Relaxed point defects in GeP2Hg2Se4Zn3 (P-4m2)

Each is one defect in a periodic cell, named by the atoms that it adds and removes. Nearby atoms may have rearranged, and its site needn't be the most stable one. Unless it was free, the lattice is the bulk crystal's, which may come from another functional.

One Se vacancy (Ge8Hg16P16Se31Zn24, charge +2), relaxed in r2SCAN:
95
Lattice="8.0252 8.0252 0 -8.0252 8.0252 0 0 0 17.6416" pbc="T T T"
Ge 0 0.001 0.031
Ge 0.002 4.012 0.031
Ge 4.029 4.028 0.043
Ge -3.999 8.005 0.044
Ge 0 8.028 0.005
Ge 4.001 8.007 0.042
Ge 0.001 12.031 0.004
Ge 3.997 12.049 0.04
P 0.002 2.006 1.339
P 0.002 6.025 1.334
P -4.008 10.028 1.345
P 0 10.03 1.331
P 4.011 10.027 1.346
P 0.003 14.036 1.332
P -4.011 6.011 1.375
P 4.014 6.017 1.376
Hg -6.011 10.03 2.847
Hg -1.993 10.033 2.848
Hg 1.995 10.031 2.846
Hg 6.015 10.031 2.847
Hg -1.988 6.02 2.855
Hg 1.991 6.019 2.858
Hg -1.987 14.043 2.854
Hg 1.992 14.041 2.857
Se -2.003 4.011 4.594
Se 2.003 4.009 4.596
Se -6.022 8.023 4.596
Se -2.002 8.029 4.597
Se 2.001 8.027 4.599
Se 6.023 8.024 4.594
Se -2.001 12.034 4.597
Se 2.001 12.032 4.599
Zn -0.001 4.032 5.974
Zn -4.012 8.032 5.969
Zn -0.001 8.032 5.989
Zn 4.014 8.031 5.968
Zn -4.012 12.026 5.968
Zn 0 12.024 5.989
Zn 4.014 12.026 5.968
Zn -0.001 16.024 5.974
Se -0.001 2.003 7.365
Se -4.014 6.016 7.376
Se 0 6.025 7.413
Se 4.014 6.016 7.376
Se -4.006 10.029 7.4
Se 0 10.028 7.415
Se 4.009 10.028 7.399
Se -0.001 14.032 7.412
Zn -1.987 2.005 8.742
Zn 1.986 2.004 8.741
Zn -2.029 6.045 8.778
Zn 2.029 6.045 8.778
Zn -2.006 10.028 8.808
Zn 2.007 10.029 8.806
Zn -2.028 14.015 8.779
Zn 2.027 14.014 8.778
Se -2.042 4 10.195
Se 2.045 3.999 10.192
Se -5.982 8.034 10.193
Se -2.009 8.026 10.242
Se 2.01 8.027 10.24
Se 5.983 8.035 10.194
Se -2.008 12.031 10.24
Se 2.008 12.031 10.24
Zn 0.002 4.477 11.285
Zn 0.001 15.58 11.286
Zn 0 8.044 11.649
Zn 0 12.009 11.649
Zn -4.024 4.027 11.651
Zn 4.024 4.027 11.65
Zn -4.003 8.005 11.651
Zn 4.002 8.004 11.651
Se -4.013 6.016 13.038
Se 4.01 6.016 13.039
Se -4.108 10.029 13.032
Se 4.114 10.028 13.033
Se 0.003 6.027 13.07
Se 0.001 10.027 13.068
Se 0.004 14.028 13.069
Hg -2.044 6.076 14.801
Hg 2.049 6.083 14.811
Hg -2.029 10.033 14.797
Hg 2.036 10.041 14.789
Hg -2.044 13.99 14.799
Hg 2.049 14 14.808
Hg -5.697 10.037 15.095
Hg 5.699 10.031 15.105
P -2.008 4.092 16.345
P 2.011 4.089 16.342
P 6.018 7.945 16.342
P -6.016 7.956 16.342
P -2.011 8.039 16.326
P 2.012 8.049 16.327
P -2.01 12.025 16.324
P 2.011 12.027 16.323

One P vacancy (Ge8Hg16P15Se32Zn24, charge +1), relaxed in r2SCAN:
95
Lattice="8.0252 8.0252 0 -8.0252 8.0252 0 0 0 17.6416" pbc="T T T"
Ge 0.001 4.017 0.197
Ge 0.001 16.046 0.193
P -4.015 6.015 1.321
P 4.011 6.018 1.32
P 0 6.119 1.282
P -4.103 10.03 1.252
P 0 10.029 1.311
P 4.107 10.032 1.256
P 0 13.946 1.282
Hg -1.98 6.12 2.782
Hg 1.974 6.123 2.787
Hg -2.052 10.031 2.761
Hg 2.052 10.031 2.76
Hg -1.979 13.941 2.782
Hg 1.974 13.941 2.786
Hg -5.697 10.032 3.09
Hg 5.699 10.031 3.096
Se -1.975 4.097 4.594
Se 1.979 4.096 4.591
Se -6.046 7.943 4.591
Se 6.05 7.939 4.593
Se -2.027 8.059 4.589
Se 2.029 8.061 4.589
Se -2.026 12.003 4.59
Se 2.029 12.003 4.589
Zn 0.002 0.007 6.027
Zn -3.996 4.032 5.996
Zn 0.002 4.006 6.028
Zn 3.998 4.032 5.995
Zn -4.027 8.007 5.996
Zn 0.001 8.047 5.962
Zn 4.029 8.006 5.996
Zn 0.002 12.016 5.963
Se 0 2.006 7.415
Se -4.016 6.019 7.426
Se -0.002 6.042 7.394
Se 4.01 6.019 7.426
Se -4.031 10.032 7.388
Se -0.002 10.031 7.404
Se 4.026 10.032 7.388
Se -0.002 14.022 7.394
Zn -1.998 6.029 8.824
Zn 1.991 6.03 8.825
Zn -6.016 10.031 8.826
Zn -2.02 10.031 8.798
Zn 2.014 10.031 8.8
Zn 6.011 10.031 8.823
Zn -1.998 14.033 8.825
Zn 1.991 14.033 8.825
Se -1.993 4.015 10.228
Se 1.991 4.016 10.231
Se -6.036 8.021 10.231
Se -2.02 8.04 10.236
Se 2.014 8.039 10.238
Se 6.032 8.022 10.228
Se -2.02 12.023 10.236
Se 2.015 12.023 10.238
Zn 3.993 3.992 11.64
Zn -4.032 8.045 11.64
Zn -0.004 8.048 11.623
Zn 4.029 8.045 11.639
Zn -0.004 12.016 11.623
Zn 4.03 12.017 11.64
Zn -0.004 0.034 11.665
Zn -0.003 3.979 11.664
Se -4.008 6.018 13.017
Se -0.002 6.03 13.028
Se 4.017 6.019 13.018
Se -0.001 14.034 13.028
Se 0 2.007 13.101
Se -4.109 10.031 13.064
Se 0.002 10.032 13.063
Se 4.109 10.031 13.063
Hg -2.075 10.034 14.728
Hg 2.08 10.032 14.732
Hg -2.006 6.08 14.759
Hg 2.01 6.08 14.751
Hg -2.005 13.985 14.759
Hg 2.011 13.983 14.752
Hg -1.963 2.007 14.958
Hg 1.963 2.007 14.962
P -1.932 4.098 16.332
P 1.933 4.101 16.331
P -6.09 7.938 16.331
P 6.091 7.941 16.333
P -2.032 8.06 16.297
P 2.032 8.055 16.298
P -2.031 12.007 16.3
P 2.03 12.009 16.3
Ge -3.951 4.051 17.6
Ge 3.951 4.053 17.601
Ge -4.073 7.981 17.603
Ge 4.073 7.985 17.604
Ge 0 8.069 17.602
Ge 0 11.993 17.607

One Hg vacancy (Ge8Hg15P16Se32Zn24, charge -2), relaxed in r2SCAN:
95
Lattice="8.0252 8.0252 0 -8.0252 8.0252 0 0 0 17.6416" pbc="T T T"
Ge -4 4.014 0.044
Ge -0.012 8.021 0.043
Ge 4.023 8.024 0.041
Ge -0.009 12.041 0.042
Ge 0.036 0.043 0.058
Ge 0.035 3.973 0.059
Ge 3.977 3.976 0.058
Ge -4.048 8.061 0.06
P 0.028 6.008 1.35
P 3.985 6.012 1.349
P 0.027 14.054 1.347
P 0.395 2.007 1.428
P -4.04 6.025 1.351
P -4.398 10.031 1.42
P -0.068 10.031 1.387
P 4.086 10.03 1.389
Hg -1.736 2.006 2.702
Hg -2.269 10.035 2.692
Hg -2.007 6.02 2.832
Hg 6.018 6.018 2.832
Hg 2.009 10.033 2.798
Hg 2.007 5.854 2.938
Hg -6.021 6.188 2.935
Se 2.002 3.78 4.484
Se -6.022 8.258 4.483
Se -1.989 3.989 4.574
Se 2.007 8.017 4.579
Se 6.037 8.049 4.574
Se -2.023 8.053 4.571
Se -2.025 12.012 4.573
Se 2.006 12.05 4.578
Zn -3.999 4.009 5.945
Zn 0.076 4.026 5.909
Zn 3.932 4.024 5.905
Zn -7.948 8.016 5.91
Zn -4.09 8.016 5.902
Zn -0.015 8.032 5.945
Zn 4.027 8.031 5.945
Zn -0.015 12.034 5.943
Se 0.004 2.007 7.383
Se -4.02 6.021 7.379
Se 0.002 6.02 7.381
Se 4.006 6.018 7.38
Se -4.02 10.032 7.381
Se -0.006 10.033 7.397
Se 4.015 10.032 7.398
Se 0.002 14.045 7.381
Zn -1.988 2.006 8.79
Zn 2.005 2.006 8.788
Zn -2.01 6.02 8.781
Zn 2.004 6.023 8.793
Zn 6.017 6.018 8.782
Zn -2.03 10.031 8.788
Zn 2.003 10.032 8.798
Zn 2.004 14.04 8.792
Se -2.004 4.015 10.223
Se 2.004 4.015 10.23
Se -6.021 8.022 10.23
Se -2.013 8.023 10.223
Se 2.004 8.027 10.233
Se 6.021 8.024 10.223
Se -2.013 12.039 10.224
Se 2.005 12.036 10.233
Zn -0.01 8.031 11.648
Zn 4.017 8.03 11.649
Zn -0.009 12.03 11.648
Zn 4.017 12.029 11.649
Zn -0.002 0.002 11.655
Zn -0.002 4.008 11.655
Zn 4.009 4.008 11.655
Zn -4.016 8.026 11.655
Se 0.005 2.005 13.063
Se -4.003 6.01 13.05
Se -0.007 6.025 13.051
Se 4.021 6.024 13.051
Se -4.019 10.03 13.062
Se -0.01 10.031 13.058
Se 4.025 10.03 13.059
Se -0.008 14.036 13.051
Hg 2.009 6.06 14.824
Hg 2.009 10.039 14.829
Hg 2.009 14.015 14.821
Hg -1.995 2.011 14.859
Hg 2.009 2.012 14.88
Hg -2.003 6.024 14.851
Hg 6.021 6.023 14.851
Hg -2.013 10.037 14.858
P 2.006 4.061 16.309
P -6.018 7.985 16.307
P -1.995 4.017 16.358
P -2.019 8.03 16.358
P 2.005 8.049 16.355
P 6.031 8.027 16.358
P -2.018 12.04 16.36
P 2.008 12.024 16.355

One Zn vacancy (Ge8Hg16P16Se32Zn23, charge -2), loosely relaxed in r2SCAN:
95
Lattice="8.0252 8.0252 0 -8.0252 8.0252 0 0 0 17.6416" pbc="T T T"
Ge -4.01 4.013 0.012
Ge 0.002 4.005 0.019
Ge 4.014 4.014 0.011
Ge -8.022 8.026 0.032
Ge -4.015 8.026 0.007
Ge 0.001 8.026 0.004
Ge 4.019 8.026 0.008
Ge 0.002 12.048 0.018
P -4.041 6.021 1.336
P 0.005 6.021 1.335
P 4.056 6.02 1.337
P -4.05 10.031 1.337
P 0.001 10.033 1.334
P 4.048 10.031 1.337
P 0.005 2.009 1.357
P 0.012 14.044 1.357
Hg -2.021 5.994 2.835
Hg 2.036 5.994 2.833
Hg -2.031 10.062 2.832
Hg 2.027 10.058 2.835
Hg -5.997 6.162 2.935
Hg 6.025 6.162 2.929
Hg -6.01 9.895 2.939
Hg 6.013 9.891 2.926
Se -1.99 4.012 4.592
Se 1.998 4.016 4.597
Se -2.016 8.028 4.578
Se 2.016 8.026 4.58
Se -1.991 12.041 4.592
Se 1.998 12.039 4.595
Se -6.183 8.026 4.713
Se 6.183 8.028 4.708
Zn -4.086 8.027 5.902
Zn 4.089 8.027 5.9
Zn -4.007 4.013 5.975
Zn -0.001 8.027 5.965
Zn -4.006 12.041 5.976
Zn 0.001 3.96 6.059
Zn 0.004 12.094 6.056
Se 0 1.93 7.329
Se 0.001 14.122 7.329
Se -4.025 6.028 7.39
Se 0 6.035 7.404
Se 4.03 6.03 7.391
Se -4.025 10.025 7.389
Se 0.001 10.019 7.405
Se 4.03 10.024 7.39
Zn -1.923 2.025 8.749
Zn 1.925 2.026 8.745
Zn -1.922 14.024 8.749
Zn 1.926 14.026 8.745
Zn -2.024 6.023 8.789
Zn 2.027 6.022 8.787
Zn -2.024 10.03 8.788
Zn 2.027 10.03 8.787
Se -2.01 4.018 10.223
Se 2.012 4.018 10.221
Se -6.023 8.026 10.2
Se -2.014 8.027 10.229
Se 2.017 8.026 10.228
Se 6.026 8.025 10.202
Se -2.01 12.033 10.224
Se 2.012 12.033 10.221
Zn 0.002 0.001 11.608
Zn -4.013 4.013 11.631
Zn 0.002 4.019 11.62
Zn 4.012 4.013 11.631
Zn -4.041 8.026 11.619
Zn 0.001 8.025 11.626
Zn 4.041 8.026 11.62
Zn 0.002 12.032 11.621
Se 0.004 2.009 13.031
Se -4.016 6.022 13.039
Se 0.001 6.022 13.038
Se 4.019 6.022 13.04
Se -4.015 10.03 13.04
Se 0.003 10.029 13.038
Se 4.019 10.029 13.04
Se 0.002 14.043 13.031
Hg -1.995 2.006 14.808
Hg 2.005 2.008 14.811
Hg -6.022 6.021 14.809
Hg -2.007 6.017 14.806
Hg 2.012 6.019 14.805
Hg -2.005 10.035 14.805
Hg 2.013 10.035 14.807
Hg -1.997 14.046 14.809
P -2.004 4.015 16.316
P 2.007 4.017 16.316
P -6.023 8.026 16.314
P -2.005 8.026 16.312
P 2.009 8.026 16.313
P 6.027 8.027 16.315
P -2.004 12.036 16.316
P 2.008 12.036 16.316

One Ge vacancy (Ge7Hg16P16Se32Zn24, charge -2), loosely relaxed in r2SCAN:
95
Lattice="8.0252 8.0252 0 -8.0252 8.0252 0 0 0 17.6416" pbc="T T T"
Ge -4.014 4.014 0.003
Ge -0.002 4.043 0.024
Ge -4.012 12.035 0.001
Ge 0 12.008 0.026
P -0.001 1.997 1.053
P -0.003 14.055 1.053
P -4.032 6.02 1.323
P 4.026 6.016 1.32
P -0.001 6.058 1.303
P -4.025 10.032 1.323
P 0.001 9.992 1.302
P 4.032 10.035 1.322
Hg -1.827 2.051 2.713
Hg 1.832 2.061 2.702
Hg -1.836 13.992 2.705
Hg 1.823 14.001 2.71
Hg -2.033 6.008 2.796
Hg 2.026 6.013 2.798
Hg -2.026 10.04 2.8
Hg 2.031 10.043 2.794
Se -6.017 8.028 4.512
Se 6.025 8.022 4.516
Se -2.002 4.005 4.585
Se 2.009 4.007 4.583
Se -1.999 8.024 4.587
Se 2.007 8.028 4.586
Se -2.001 12.046 4.586
Se 2.01 12.046 4.582
Zn -8.02 8.026 5.903
Zn -4.042 8.026 5.931
Zn 4.048 8.026 5.932
Zn -4.01 4.014 5.967
Zn 0.004 4.021 5.965
Zn 0.004 8.026 5.973
Zn -4.01 12.038 5.967
Zn 0.006 12.031 5.966
Se 0 1.998 7.385
Se -4.019 6.027 7.401
Se 0.001 6.021 7.413
Se 4.019 6.026 7.4
Se -4.019 10.025 7.401
Se 0.002 10.031 7.413
Se 4.019 10.026 7.4
Se 0.001 14.054 7.386
Zn -1.996 2 8.813
Zn 1.994 2.001 8.813
Zn -2.013 6.015 8.818
Zn 2.013 6.015 8.819
Zn -2.013 10.038 8.818
Zn 2.013 10.037 8.82
Zn -1.995 14.051 8.813
Zn 1.995 14.051 8.814
Se -2.001 4.007 10.247
Se 2 4.008 10.248
Se -6.036 8.026 10.244
Se -2.014 8.026 10.237
Se 2.013 8.026 10.24
Se 6.034 8.026 10.244
Se -2 12.045 10.247
Se 2 12.045 10.248
Zn -0.002 0.001 11.714
Zn -4.013 4.012 11.672
Zn -0.002 3.974 11.698
Zn 4.013 4.015 11.672
Zn -4.022 8.026 11.662
Zn -0.002 8.026 11.653
Zn 4.021 8.025 11.666
Zn -0.001 12.078 11.699
Se -0.002 6.016 13.048
Se -0.004 10.035 13.048
Se 0 1.99 13.134
Se -4.054 6.025 13.061
Se 4.055 6.026 13.065
Se -4.053 10.027 13.061
Se 4.056 10.026 13.064
Se 0.003 14.062 13.134
Hg -2.031 5.992 14.81
Hg 2.029 5.992 14.811
Hg -2.031 10.059 14.813
Hg 2.028 10.057 14.807
Hg -5.99 6.238 14.96
Hg 6 6.243 14.955
Hg -5.992 9.81 14.954
Hg 5.997 9.807 14.958
P -2.017 3.987 16.288
P 2.014 3.987 16.289
P -1.976 8.025 16.284
P 1.974 8.025 16.284
P -2.014 12.066 16.288
P 2.013 12.06 16.289
P -6.135 8.027 16.698
P 6.135 8.024 16.704
Ge -3.994 8.026 17.596
Ge 0 8.024 17.607
Ge 3.991 8.026 17.601

One interstitial P atom (Ge8Hg16P17Se32Zn24, charge +1), relaxed in r2SCAN:
97
Lattice="8.0252 8.0252 0 -8.0252 8.0252 0 0 0 17.6416" pbc="T T T"
Ge 4.034 8.047 0.021
Ge -0.026 8.058 0.025
Ge -0.026 12.01 0.021
Ge 4.034 12.014 0.024
Ge -0.092 4.211 0.107
Ge 4.094 4.199 0.094
Ge -3.927 7.838 0.095
Ge -0.089 15.852 0.106
P 0.096 2.006 1.172
P -4.129 10.031 1.183
P -0.032 10.035 1.304
P 4.032 10.03 1.302
P -4.004 5.876 1.371
P -0.025 6.176 1.375
P 4.022 6.161 1.371
P -0.025 13.888 1.375
Hg 1.997 6.081 2.828
Hg -1.997 10.032 2.843
Hg 1.996 10.033 2.807
Hg 1.997 13.983 2.828
Hg -2.018 6.025 2.89
Hg 6.007 6.013 2.891
Hg 5.974 10.032 2.856
Hg 1.995 2.007 3.055
Se -1.969 4.002 4.61
Se 2.007 4.095 4.626
Se -6.018 7.944 4.625
Se -2.039 8.043 4.613
Se 6.056 8.037 4.61
Se 2.01 8.06 4.607
Se -2.038 12.02 4.614
Se 2.01 12.005 4.607
Zn 0.016 4.025 6.027
Zn 3.999 4.022 6.025
Zn -8.009 8.014 6.026
Zn -4.025 8.016 6.025
Zn -0.002 8.043 5.984
Zn 4.022 8.042 5.982
Zn -0.001 12.022 5.984
Zn 4.022 12.021 5.983
Se -0.002 2.007 7.412
Se -4.018 5.999 7.408
Se 0.002 6.041 7.411
Se 4.007 6.039 7.408
Se -4.019 10.032 7.414
Se 0.001 10.032 7.411
Se 4.01 10.031 7.409
Se 0.002 14.024 7.411
Zn 2.001 2.007 8.807
Zn -2.009 6.02 8.798
Zn 2.006 6.047 8.825
Zn 6.016 6.018 8.798
Zn -2.001 10.032 8.808
Zn 2.006 10.032 8.818
Zn 6.007 10.031 8.81
Zn 2.005 14.016 8.825
Se -2.032 4.018 10.21
Se 2.004 4.012 10.214
Se -6.022 8.027 10.214
Se -1.984 8.02 10.21
Se 5.994 8.019 10.211
Se -1.985 12.043 10.21
Se 2.006 8.042 10.253
Se 2.006 12.021 10.253
Zn -0.017 0.017 11.579
Zn -0.017 3.996 11.579
Zn -4 8.042 11.577
Zn -4 12.022 11.578
Zn -0.003 8.059 11.653
Zn 4.012 8.057 11.656
Zn -0.003 12.005 11.653
Zn 4.013 12.005 11.655
Se -0.167 2.007 12.986
Se -4.009 6.048 12.996
Se -0.001 5.99 12.996
Se 4.015 5.99 12.999
Se -3.841 10.031 12.982
Se -0.002 14.072 12.997
Se -0.051 10.032 13.094
Se 4.079 10.031 13.097
Hg -6.014 10.029 14.363
Hg -2.003 6.02 14.728
Hg 2.007 6.272 14.676
Hg 2.009 13.786 14.671
Hg -2.003 14.045 14.729
Hg 2.017 10.031 14.752
Hg -1.978 2.007 15.004
Hg -2.018 10.032 14.988
P -2.03 4.093 16.333
P 5.997 7.947 16.334
P -1.985 7.953 16.33
P -1.988 12.111 16.329
P 1.997 3.87 16.395
P 2.003 8.047 16.355
P -6.025 8.166 16.396
P 2.005 12.017 16.354
P 1.987 2.005 17.523

One interstitial P atom (Ge8Hg16P17Se32Zn24, charge +3), loosely relaxed in r2SCAN:
97
Lattice="8.0252 8.0252 0 -8.0252 8.0252 0 0 0 17.6416" pbc="T T T"
P 3.739 10.03 1.205
P 0.189 1.982 1.258
P -4.09 6.013 1.288
P 0.1 6.002 1.297
P 3.959 6.019 1.302
P -3.975 10.028 1.311
P -0.011 10.002 1.302
P 0.094 14.006 1.293
Hg 5.938 10.035 2.034
Hg -1.995 6.241 2.553
Hg -1.982 13.805 2.591
Hg -6.009 6.026 2.906
Hg 2.033 6.044 2.905
Hg -1.996 10.001 2.866
Hg -5.868 10.053 2.913
Hg 1.83 10.054 2.965
P -0.862 1.946 4.485
Se 2.034 4.03 4.641
Se -1.985 7.919 4.584
Se -5.989 8.007 4.64
Se 2.032 8.021 4.644
Se 2.033 12.046 4.648
Se -1.984 12.078 4.584
Se -2.009 3.881 4.693
Se 6.023 8.047 4.712
Zn -3.97 7.98 6.02
Zn 0.009 7.997 6.012
Zn -3.972 12.021 6.019
Zn 0.007 12.003 6.014
Zn 3.938 8.038 6.144
Zn 3.943 11.947 6.143
Zn 0.135 4.085 6.155
Zn -7.874 7.891 6.171
Se -3.982 5.98 7.429
Se 4.042 5.989 7.439
Se -3.968 10.002 7.396
Se -0.006 9.999 7.407
Se 0.027 1.977 7.459
Se 0.005 6.045 7.491
Se 3.997 9.993 7.531
Se 0.012 13.95 7.499
Zn -1.99 10.003 8.846
Zn -5.973 5.975 8.874
Zn -2.016 5.992 8.889
Zn 2.043 6.004 8.873
Zn -5.925 10.005 8.859
Zn 1.946 10.008 8.892
Zn 6.033 10.001 8.893
Zn -2.011 14.009 8.895
Se 2.02 3.981 10.243
Se -6.013 7.999 10.238
Se -1.998 3.982 10.26
Se -2.007 8.006 10.254
Se 2.01 7.997 10.271
Se 6.032 7.996 10.262
Se -1.999 11.993 10.258
Se 2.009 12.009 10.276
Zn 0.009 3.954 11.646
Zn -4.012 7.976 11.65
Zn -0.004 7.979 11.655
Zn 4.022 7.981 11.664
Zn -4.001 11.974 11.656
Zn -0.001 11.996 11.674
Zn 4.021 11.967 11.665
Zn 0.012 16.007 11.659
Se 0.013 1.967 13.049
Se -4.02 5.969 13.033
Se -0.026 5.966 13.03
Se 4.042 5.964 13.037
Se -3.994 9.976 13.048
Se 0.005 9.985 13.049
Se -0.014 14.013 13.048
Se 4.034 9.978 13.062
Hg -6.027 6.2 14.748
Hg 2 6.172 14.684
Hg -1.98 2.167 14.782
Hg 2.031 2.193 14.754
Hg -2.029 6.202 14.751
Hg 6.024 6.157 14.8
Hg -1.988 10.171 14.781
Hg 2.02 10.16 14.771
P 1.981 8.089 16.238
P 1.969 12.152 16.23
P -2.015 4.134 16.285
P 2.024 4.133 16.271
P -2.002 8.118 16.307
P 6.017 8.13 16.298
P -5.999 8.151 16.261
P -2.006 12.128 16.302
Ge 3.952 12.089 17.542
Ge 4.011 4.02 17.62
Ge 0.024 4.065 17.563
Ge -4.02 8.041 17.613
Ge 0.014 8.021 17.609
Ge 3.964 7.997 17.556
Ge 0.008 12.025 17.605
Ge 0.028 16.005 17.577

One interstitial P atom (Ge8Hg16P17Se32Zn24, charge -1), loosely relaxed in r2SCAN:
97
Lattice="8.0252 8.0252 0 -8.0252 8.0252 0 0 0 17.6416" pbc="T T T"
Ge 0.027 11.946 0.042
Ge -5.22 7.848 0.516
P 0.073 2.317 1.202
P -3.979 5.931 1.297
P 4.107 5.963 1.281
P 0.058 6.153 1.286
P -4.145 9.89 1.257
P 0.012 9.961 1.319
P 4.031 9.983 1.322
P -7.41 7.457 1.553
P 0.204 13.414 1.837
Hg -1.898 2.032 2.718
Hg -2.081 9.884 2.701
Hg 2.098 6.031 2.751
Hg -1.893 6.102 2.827
Hg 2.014 9.93 2.814
Hg -2.035 13.94 2.912
Hg 2.147 2.189 2.992
Hg 2.53 13.499 3.163
Se 6.055 8.034 4.537
Se -2.028 4.008 4.566
Se -5.941 7.932 4.558
Se -2.004 8.02 4.635
Se 2.035 7.957 4.613
Se -2.081 11.877 4.617
Se 1.958 4.115 4.687
Se 2.019 11.717 4.885
Zn -7.96 7.993 5.909
Zn -0.076 3.995 6.015
Zn -4.037 8 6.018
Zn 0.023 7.994 5.992
Zn 4.073 8.004 5.959
Zn -4.031 11.995 6.038
Zn -0.115 11.983 6.04
Zn -3.92 3.941 6.103
Se 0.01 1.965 7.385
Se -3.996 5.991 7.442
Se -0.002 6.002 7.43
Se 4.037 6.007 7.408
Se -4.024 9.993 7.449
Se -0.004 14.035 7.374
Se -0.006 9.972 7.452
Se 4.073 9.95 7.472
Zn -1.995 6.022 8.848
Zn 2.026 6.004 8.81
Zn -6.037 10.011 8.83
Zn -2.014 9.989 8.842
Zn 2.026 10.008 8.826
Zn -1.982 14.044 8.807
Zn 1.991 14.025 8.804
Zn -1.948 1.973 8.852
Se -1.996 4.003 10.234
Se 2.017 4 10.229
Se -6.03 8.003 10.236
Se 2.017 8.002 10.235
Se 6.052 8 10.248
Se -1.989 12.028 10.198
Se 2.002 12.029 10.22
Se -2.016 8.006 10.269
Zn -4.018 4.045 11.633
Zn 0.008 3.967 11.641
Zn 4.034 8.012 11.632
Zn -3.983 12.031 11.622
Zn -0.007 11.993 11.636
Zn -4.044 8.022 11.674
Zn 0.013 7.992 11.653
Zn 0.012 16.011 11.68
Se 0.052 1.983 13.047
Se -0.002 5.981 13.028
Se 4.046 6.015 13.018
Se 0.019 10.004 13.031
Se 4.019 10.047 12.983
Se -3.866 10.055 13.019
Se -0.033 13.988 13.038
Se -4.008 6.028 13.065
Hg -1.995 2.343 14.708
Hg 2.193 2.311 14.708
Hg 2.031 6.248 14.731
Hg -6.048 6.122 14.784
Hg 6.023 6.141 14.842
Hg -1.95 6.443 14.792
Hg 2.044 10.193 14.758
Hg -1.867 10.035 14.943
P -6.224 8.24 16.071
P 5.847 8.235 16.181
P -2.051 4.243 16.258
P 2.018 4.218 16.267
P 2.036 8.157 16.298
P -1.985 12.132 16.348
P 2.007 12.127 16.313
P -2.068 8.141 16.53
Ge -0.17 0.504 17.333
Ge 0.002 8.073 17.539
Ge -0.024 4.247 17.571
Ge 3.99 8.041 17.622
Ge -4.052 11.995 17.63
Ge 4.006 11.996 17.626

One interstitial P atom (Ge8Hg16P17Se32Zn24, charge +2, atomic moments summing to 0.6 μB), relaxed in r2SCAN:
97
Lattice="8.0252 8.0252 0 -8.0252 8.0252 0 0 0 17.6416" pbc="T T T"
P 0.276 1.992 1.123
P 3.779 10.01 1.208
P -4.057 5.986 1.298
P 0.093 5.987 1.288
P 3.969 6.011 1.301
P -4.01 10.012 1.325
P 0.011 10.01 1.328
P 0.091 14.039 1.292
Hg 6.021 10.027 1.921
Hg -1.976 6.124 2.628
Hg -1.977 13.912 2.638
Hg -2.004 10.013 2.836
Hg -5.992 6.029 2.897
Hg 2.033 6.027 2.897
Hg -5.927 10.041 2.945
Hg 1.901 10.041 2.962
P -1.01 1.973 4.321
Se -2.001 7.927 4.574
Se 2.014 8.007 4.649
Se 2.013 12.044 4.65
Se -2 12.085 4.574
Se 2.002 4.029 4.658
Se -6.027 7.994 4.657
Se -2.036 3.955 4.763
Se 5.992 8.017 4.768
Zn -3.99 7.984 6.008
Zn -0.017 7.993 6.011
Zn -3.987 12.017 6.012
Zn -0.016 12.009 6.012
Zn 0.079 4.034 6.178
Zn -7.943 7.943 6.184
Zn 3.915 8.033 6.159
Zn 3.914 11.971 6.156
Se -3.999 5.999 7.449
Se -3.984 10 7.398
Se -0.011 10.001 7.406
Se 0.038 1.977 7.519
Se 0.012 6.042 7.491
Se 4.028 5.979 7.45
Se 3.992 10.003 7.538
Se 0.011 13.959 7.493
Zn -2 9.999 8.833
Zn -2.008 5.992 8.881
Zn 2.034 5.996 8.881
Zn -5.94 10.002 8.879
Zn 1.944 10.005 8.887
Zn 6.038 10 8.9
Zn -2.008 14.003 8.885
Zn 2.032 14.007 8.881
Se -2.002 8.007 10.249
Se -1.996 3.984 10.265
Se 2.026 3.983 10.264
Se -6.003 7.993 10.262
Se 2.006 7.997 10.272
Se 6.027 7.988 10.264
Se -2.003 11.986 10.253
Se 2.007 12.006 10.277
Zn 0.012 3.943 11.658
Zn -3.997 7.971 11.656
Zn -0.006 7.966 11.658
Zn 4.019 7.977 11.658
Zn -3.997 11.968 11.665
Zn -0.005 11.976 11.662
Zn 4.023 11.962 11.66
Zn 0.009 15.995 11.657
Se -3.964 5.96 13.024
Se -0.017 5.96 13.034
Se 4.051 5.967 13.03
Se -0.014 13.992 13.038
Se 0.028 1.95 13.056
Se -3.986 9.973 13.054
Se 0.002 9.976 13.052
Se 4.018 9.975 13.06
Hg -5.99 6.182 14.686
Hg 2.019 6.218 14.688
Hg -1.986 2.174 14.762
Hg 2.04 2.177 14.783
Hg -1.995 6.211 14.792
Hg 6.028 6.161 14.796
Hg -1.987 10.2 14.789
Hg 2.009 10.206 14.78
P 2.071 4.167 16.228
P -5.958 8.103 16.227
P 1.976 8.119 16.249
P 1.972 12.179 16.249
P -2.007 4.126 16.277
P -1.997 8.139 16.323
P 6.02 8.133 16.28
P -1.995 12.139 16.323
Ge 0.068 4.062 17.513
Ge -7.96 7.982 17.52
Ge -4.008 8.029 17.629
Ge 0.011 8.031 17.628
Ge 3.967 7.992 17.554
Ge -4.009 12.038 17.627
Ge 0.013 12.035 17.632
Ge 3.962 12.071 17.551
